Relaxed structures from a DFT study of these cases:
- a Si dangling bond (backed by three Si, a model of the Pb1 centre) with added CH3 near the interface of SiO2 on Si(001)
- a Si dangling bond (backed by three Si, a model of the Pb1 centre) near the interface of SiO2 on Si(001)

They can include metastable forms and reference structures, such as a clean host or a free molecule. Learned potentials proposed many of the starting structures, and made any amorphous part.

A periodic cell (CH8O86Si166), relaxed in HSE06:
261
Lattice="12.1738 0 0 0 12.1738 0 -0.3008 0.1299 29.8115" pbc="T T T"
O 5.975 6.108 0.138
O 0.925 8.329 0.051
Si 9.374 11.287 0.162
O 3.852 1.366 0.283
Si 2.428 8.936 0.399
O 10.435 10.135 0.54
Si 2.292 0.929 0.582
Si 4.485 5.574 0.645
Si 7.458 6.657 0.705
Si 11.691 7.688 0.679
Si 7.134 10.647 0.738
Si 5.325 1.92 0.759
Si 11.924 3.924 0.776
Si 9.576 3.317 0.934
O 9.895 0.36 1.036
Si 2.344 10.979 1.698
Si 3.514 7.354 1.834
Si 1.136 2.447 1.981
Si 12.098 5.883 2.022
Si 7.211 8.63 1.976
Si 10.909 9.453 1.971
Si 6.162 0.133 2.057
Si 4.832 3.761 2.083
Si 8.421 5 2.062
Si 9.681 1.429 2.256
Si 0.537 10.424 3.191
Si 4.187 11.573 3.186
Si 2.936 3.16 3.337
Si 1.77 6.657 3.28
Si 5.324 8.03 3.259
Si 6.651 4.31 3.43
Si 10.25 5.572 3.423
Si 9.044 9.116 3.376
Si 7.852 0.739 3.523
Si 11.604 1.8 3.479
Si 3.552 1.238 4.584
Si 1.138 8.561 4.569
Si 10.886 3.695 4.719
Si 2.374 4.935 4.741
Si 5.996 6.202 4.658
Si 4.758 9.816 4.659
Si 8.458 10.982 4.716
Si -0.034 12.12 4.744
Si 7.221 2.532 4.839
Si 9.661 7.362 4.793
Si 1.789 0.627 6.038
Si 5.34 1.852 6.039
Si 11.534 7.987 6.043
Si 2.938 9.168 5.998
Si 6.601 10.384 6.037
Si 9.082 3.105 6.117
Si 0.531 4.323 6.064
Si 4.21 5.546 6.056
Si 7.804 6.754 6.079
Si 10.28 11.57 6.076
Si 5.99 0.038 7.395
Si 9.678 1.246 7.416
Si 1.147 2.471 7.383
Si 4.78 3.692 7.396
Si 8.438 4.931 7.44
Si -0.064 6.15 7.408
Si 3.574 7.366 7.397
Si 7.21 8.575 7.428
Si 10.891 9.768 7.441
Si 2.364 10.981 7.397
Si 7.829 0.651 8.744
Si 11.501 1.873 8.756
Si 2.961 3.091 8.75
Si 6.605 4.285 8.769
Si 10.28 5.542 8.766
Si 1.76 6.737 8.761
Si 5.395 7.95 8.781
Si 9.05 9.157 8.785
Si 0.54 10.408 8.774
Si 4.177 11.587 8.759
Si -0.071 0.068 10.125
Si 3.564 1.257 10.098
Si 7.236 2.47 10.119
Si 10.901 3.706 10.114
Si 2.375 4.909 10.119
Si 5.99 6.103 10.141
Si 9.642 7.32 10.148
Si 1.128 8.559 10.101
Si 4.788 9.778 10.124
Si 8.439 11.01 10.106
Si 5.395 1.854 11.447
Si 2.952 9.147 11.446
Si 1.748 0.672 11.486
Si 9.065 3.112 11.468
Si 0.571 4.285 11.476
Si 4.172 5.503 11.523
Si 7.819 6.686 11.512
Si 11.484 7.938 11.463
Si 6.614 10.407 11.463
Si 10.262 11.638 11.458
Si 5.999 0.058 12.826
Si 9.68 1.306 12.821
Si 4.806 3.644 12.847
Si -0.032 6.109 12.808
Si 7.189 8.558 12.783
Si 10.834 9.778 12.767
Si 2.332 10.969 12.766
Si 1.187 2.491 12.893
Si 8.446 4.869 12.918
Si 3.532 7.354 12.852
Si 8.99 9.208 14.11
Si 0.502 10.329 14.086
Si 4.142 11.559 14.12
Si 7.829 0.755 14.159
Si 11.497 1.906 14.208
Si 10.358 5.514 14.179
Si 1.737 6.701 14.244
Si 5.375 7.985 14.155
Si 3.051 3.017 14.284
Si 6.577 4.227 14.273
Si 9.72 7.409 15.416
Si 8.372 11.072 15.43
Si -0.099 12.155 15.412
Si 5.975 6.168 15.474
Si 4.773 9.79 15.533
Si 3.592 1.102 15.616
Si 10.922 3.714 15.629
Si 2.501 4.896 15.594
Si 1.053 8.548 15.551
Si 7.144 2.395 15.742
Si 7.942 6.598 16.627
Si 10.284 11.435 16.716
Si 1.78 0.099 16.794
Si 2.836 9.353 16.808
Si 6.438 10.931 16.76
Si 8.883 3.562 16.873
Si 0.682 4.318 16.92
Si 11.25 8.459 16.872
Si 5.534 1.044 16.989
Si 4.308 5.571 16.998
O 8.294 5.074 17.105
O 10.739 9.954 17.239
O 2.329 10.82 17.308
O 0.39 5.768 17.596
H 4.799 4.344 17.692
H 10.044 0.141 17.889
O 7.844 7.636 17.879
O 3.082 8.417 18.143
O 1.273 0.761 18.19
O 1.054 3.341 18.174
O 6.869 10.157 18.154
O 9.21 3.112 18.413
O 11.335 7.834 18.376
Si 4.149 7.291 18.638
Si 11.699 6.339 18.83
Si 7.025 8.676 18.791
O 5.543 8.06 18.949
Si 1.59 2.088 19.035
O 10.363 5.463 18.986
Si 4.603 1.33 19.198
O 3.2 2.185 19.233
Si 9.663 4.142 19.587
O 4.306 12.012 19.798
O 3.725 6.695 20.111
O 5.631 2.097 20.186
O 0.407 6.329 20.161
O 7.835 8.816 20.177
O 0.783 1.967 20.433
O 10.758 3.39 20.463
O 8.41 4.627 20.452
H 2.122 10.989 20.596
O 6.08 5.707 20.793
Si 3.456 11.375 21.049
O 10.586 0.853 21.124
O 8 1.447 21.1
H 2.402 7.932 21.082
O 8.717 11.13 21.119
Si 11.53 2.178 21.161
Si 4.707 6.335 21.371
Si 6.547 2.005 21.513
Si 7.267 4.904 21.531
Si 8.121 9.682 21.51
Si 9.115 0.417 21.653
Si 0.534 6.923 21.651
O 1.715 8.015 21.748
O 4.213 10.085 21.659
O 6.717 3.496 22.108
O 11.323 7.63 22.057
O 3.347 0.324 22.211
O 5.051 7.683 22.176
O 4.011 5.216 22.3
O 6.722 9.792 22.296
O 9.195 9.009 22.485
O 5.853 1.062 22.641
O 0.778 5.645 22.61
Si 5.233 9.238 22.564
O 11.758 2.634 22.692
O 7.76 5.8 22.785
Si 4.329 1.118 23.21
O 3.882 2.663 23.158
O 9.968 4.568 23.203
Si 10.382 8.22 23.21
O 9.05 0.489 23.27
Si 3.875 4.211 23.56
Si 10.992 3.491 23.829
Si 8.95 5.633 23.868
Si 1.069 5.275 24.145
O 9.718 7.03 24.09
O 11.265 9.139 24.213
O 4.978 9.403 24.161
O 2.461 4.499 24.267
O 11.322 0.247 24.472
Si 9.863 0.918 24.589
O 4.24 0.444 24.686
O 10.083 2.508 24.724
O -0.081 4.279 24.707
O 5.039 4.476 24.66
O 1.093 6.632 24.997
O 1.696 11.989 24.971
O 4.829 7.012 25.077
O 8.411 5.102 25.287
Si 5.413 8.476 25.418
O 7.031 8.515 25.621
Si 0.227 12.143 25.625
Si 4.95 5.591 25.829
Si 11.165 9.359 25.822
Si 3.085 12.261 25.764
O 9.11 0.437 25.91
O 9.576 9.407 26.088
O -0.252 10.727 26.289
Si 1.085 7.345 26.439
O 2.201 8.513 26.413
O 0.333 1.283 26.608
O 11.833 8.103 26.616
Si 8.065 9.274 26.617
O 2.924 1.368 26.749
O 3.684 5.238 26.746
O 6.277 5.73 26.723
O 3.295 10.974 26.713
Si 7.752 5.081 26.755
O 4.734 8.9 26.826
O 7.487 10.775 26.809
O 7.464 3.572 27.229
Si 3.253 9.438 27.205
Si 8.319 12.105 27.2
Si 1.58 1.914 27.479
O 1.775 3.538 27.621
O 1.392 6.194 27.555
O 7.323 1.062 27.757
Si 2.492 5.004 27.799
O 8.709 5.905 27.773
O 8.151 8.492 28.027
Si 7.314 2.525 28.439
O 9.331 11.729 28.399
H 5.735 9.808 28.545
H 5.656 11.574 28.522
Si 8.714 7.177 28.807
O 2.899 9.307 28.78
O 1.315 1.225 28.92
H -0.15 4.295 29.179
C 5.606 10.692 29.156
O 5.928 2.57 29.288
O 3.176 5.185 29.259
O 8.582 2.827 29.383
O 10.232 7.443 29.363
H 4.619 10.663 29.611
